Relaxed point defects in SbAs3Te6 (Cm)

Each is one defect in a periodic cell, named by the atoms that it adds and removes. Nearby atoms may have rearranged, and its site needn't be the most stable one. Unless it was free, the lattice is the bulk crystal's, which may come from another functional.

One Te vacancy (As18Sb6Te35), relaxed in r2SCAN+rVV10:
59
Lattice="0 12.2587 0 -6.3838 -6.1293 -10.109 -8.3146 18.388 10.1705" pbc="T T T"
Te -6.164 -2.062 -7.103
Te -6.24 1.952 -7.128
Te -6.18 6.211 -6.984
As -5.112 0.045 -5.692
As -5.068 8.254 -5.606
Te -4.712 4.34 -5.212
As -8.658 8.173 -4.455
As -8.654 12.244 -4.466
As -8.659 4.073 -4.418
Te -3.655 2.009 -3.421
As -3.571 6.063 -3.412
Te -11.064 8.141 -3.371
Te -3.723 10.213 -3.414
Te -11.062 12.263 -3.385
Te -11.069 16.325 -3.33
Te -7.6 6.125 -2.906
Te -7.588 10.202 -2.95
Te -7.591 14.279 -2.921
As -2.88 4.276 -1.682
As -2.832 8.257 -1.494
As -10.116 10.178 -1.464
As -10.069 14.268 -1.469
As -10.042 18.406 -1.453
As -2.727 12.271 -1.392
Te -5.433 4.097 -0.596
Te -5.453 8.175 -0.553
Te -12.801 10.189 -0.589
Te -5.399 12.259 -0.536
Te -12.713 14.214 -0.358
Te -12.727 18.422 -0.352
Te -1.827 6.129 0.162
Te -1.805 10.149 0.195
Te -9.134 12.214 0.248
Te -1.748 1.954 0.285
Te -9.141 8.178 0.25
Te -9.067 16.331 0.263
Sb -4.487 6.125 1.344
Sb -4.433 14.317 1.349
Sb -4.559 10.208 1.423
Sb -11.851 12.172 1.437
Sb -11.934 20.485 1.444
Sb -11.709 16.348 1.508
Te -7.18 10.192 3.068
Te -7.174 14.293 3.059
Te -7.17 18.37 3.078
Te -3.526 8.149 3.521
Te -3.57 12.248 3.527
Te -3.521 16.337 3.528
Te -10.877 14.217 3.625
Te -10.891 18.447 3.577
As -6.038 12.261 4.507
As -6.013 16.324 4.485
As -5.991 20.396 4.527
As -9.66 16.331 5.655
As -9.638 24.467 5.722
As -9.506 20.439 5.804
Te -8.572 26.489 7.14
Te -8.516 18.378 7.211
Te -8.505 22.468 7.321
